Relaxed structures: Fm-3m Ir2P(100) on Pmmn CuTe(001)

4 cells of Ir2P(100) on 5 of CuTe(001), with [011] along [010]; the film is strained by +2.1% and +1.9% in the plane and −0.5% along its normal. The learned potential PET-MAD placed the film on the substrate, for up to three pairs of terminations. DFT then relaxed up to 6 Å on each side of the interface, with the rest of the substrate held and the rest of the film rigid, and the same atoms of each slab alone.

The interface (20 Cu, 40 Ir, 20 P and 20 Te atoms), relaxed in r2SCAN+rVV10:
100
Lattice="0 3.9844 0 -15.9743 0 0 0 0 38.4" pbc="T T F"
Te -14.379 3.971 6.609
Te -11.184 3.971 6.609
Te -7.989 3.971 6.609
Te -4.795 3.971 6.609
Te -1.6 3.971 6.609
Cu -14.375 1.978 8.273
Cu -11.181 1.978 8.273
Cu -7.986 1.978 8.273
Cu -4.791 1.978 8.273
Cu -1.596 1.978 8.273
Cu -15.969 3.976 8.791
Cu -12.774 3.976 8.791
Cu -9.579 3.976 8.791
Cu -6.384 3.976 8.791
Cu -3.189 3.976 8.791
Te -12.782 1.985 10.444
Te -9.587 1.985 10.444
Te -6.392 1.985 10.444
Te -3.198 1.985 10.444
Te -0.003 1.985 10.444
Te -1.591 3.665 13.279
Te -11.19 0.236 13.408
Te -7.969 0.236 13.406
Te -14.386 3.618 13.902
Te -4.781 3.614 13.899
Cu -1.605 1.651 14.877
Cu -10.952 2.221 15.029
Cu -8.205 2.221 15.028
Cu -9.578 0.231 15.525
Cu -14.62 1.607 15.513
Cu -4.534 1.603 15.51
Cu -2.846 3.634 15.64
Cu -0.347 3.635 15.639
Cu -12.401 0.174 15.672
Cu -6.759 0.173 15.672
Te -12.646 2.176 17.295
Te -6.511 2.176 17.294
Te -9.579 0.993 17.925
Te -15.704 3.188 18.04
Te -3.455 3.189 18.042
Ir -11.624 1.202 19.593
Ir -7.534 1.203 19.592
Ir -13.585 3.158 19.637
Ir -5.573 3.158 19.638
Ir -15.598 1.174 19.701
Ir -3.56 1.175 19.702
Ir -9.579 3.099 19.739
Ir -1.592 3.146 19.781
P -13.579 1.137 20.984
P -5.579 1.137 20.984
P -9.579 1.091 21.066
P -1.591 1.14 21.1
Ir -15.563 1.121 22.434
Ir -11.579 1.112 22.374
Ir -7.579 1.112 22.373
Ir -3.595 1.121 22.435
Ir -13.566 3.111 22.376
Ir -9.579 3.095 22.424
Ir -5.592 3.111 22.377
Ir -1.592 3.116 22.465
P -15.55 3.114 23.78
P -11.58 3.111 23.77
P -7.578 3.111 23.77
P -3.607 3.114 23.781
Ir -15.569 1.121 25.148
Ir -11.576 1.121 25.148
Ir -7.582 1.121 25.148
Ir -3.589 1.121 25.148
Ir -13.572 3.114 25.145
Ir -9.579 3.114 25.145
Ir -5.585 3.114 25.145
Ir -1.591 3.114 25.145
P -13.573 1.121 26.523
P -9.579 1.121 26.523
P -5.585 1.121 26.523
P -1.592 1.121 26.523
Ir -15.568 1.12 27.886
Ir -11.574 1.12 27.886
Ir -7.581 1.12 27.886
Ir -3.587 1.12 27.886
Ir -13.571 3.112 27.887
Ir -9.577 3.112 27.887
Ir -5.583 3.112 27.887
Ir -1.59 3.112 27.887
P -15.569 3.114 29.244
P -11.575 3.114 29.244
P -7.582 3.114 29.244
P -3.588 3.114 29.244
Ir -15.569 1.12 30.636
Ir -11.575 1.12 30.636
Ir -7.582 1.12 30.636
Ir -3.588 1.12 30.636
Ir -13.572 3.112 30.635
Ir -9.578 3.112 30.635
Ir -5.585 3.112 30.635
Ir -1.591 3.112 30.635
P -13.574 1.12 31.833
P -9.58 1.12 31.833
P -5.586 1.12 31.833
P -1.593 1.12 31.833

The strained slab of Fm-3m Ir2P(100) alone (40 Ir and 20 P atoms), relaxed in r2SCAN+rVV10:
60
Lattice="0 3.9844 0 -15.9743 0 0 0 0 25.6" pbc="T T F"
Ir -15.556 1.074 6.761
Ir -11.563 1.075 6.761
Ir -7.569 1.075 6.762
Ir -3.575 1.074 6.761
Ir -13.547 3.065 6.754
Ir -9.553 3.062 6.754
Ir -5.559 3.064 6.754
Ir -1.566 3.064 6.754
P -13.563 1.071 8.006
P -9.569 1.069 8.006
P -5.576 1.07 8.006
P -1.582 1.071 8.007
Ir -15.564 1.068 9.423
Ir -11.571 1.068 9.423
Ir -7.577 1.068 9.423
Ir -3.584 1.068 9.423
Ir -13.569 3.061 9.419
Ir -9.576 3.061 9.419
Ir -5.582 3.061 9.419
Ir -1.589 3.061 9.419
P -15.568 3.06 10.79
P -11.574 3.059 10.79
P -7.581 3.059 10.79
P -3.587 3.06 10.79
Ir -15.57 1.066 12.147
Ir -11.576 1.066 12.147
Ir -7.582 1.066 12.147
Ir -3.589 1.066 12.147
Ir -13.572 3.059 12.145
Ir -9.579 3.059 12.145
Ir -5.585 3.059 12.145
Ir -1.592 3.059 12.145
P -13.573 1.067 13.523
P -9.579 1.067 13.523
P -5.586 1.067 13.523
P -1.592 1.067 13.523
Ir -15.568 1.066 14.886
Ir -11.574 1.066 14.886
Ir -7.581 1.066 14.886
Ir -3.587 1.066 14.886
Ir -13.571 3.058 14.886
Ir -9.577 3.058 14.886
Ir -5.584 3.058 14.886
Ir -1.59 3.058 14.886
P -15.569 3.059 16.244
P -11.576 3.059 16.244
P -7.582 3.059 16.244
P -3.588 3.059 16.244
Ir -15.569 1.065 17.635
Ir -11.575 1.065 17.635
Ir -7.582 1.065 17.635
Ir -3.588 1.065 17.635
Ir -13.572 3.058 17.634
Ir -9.579 3.058 17.634
Ir -5.585 3.058 17.634
Ir -1.591 3.058 17.634
P -13.574 1.065 18.833
P -9.58 1.065 18.833
P -5.587 1.065 18.833
P -1.593 1.065 18.833
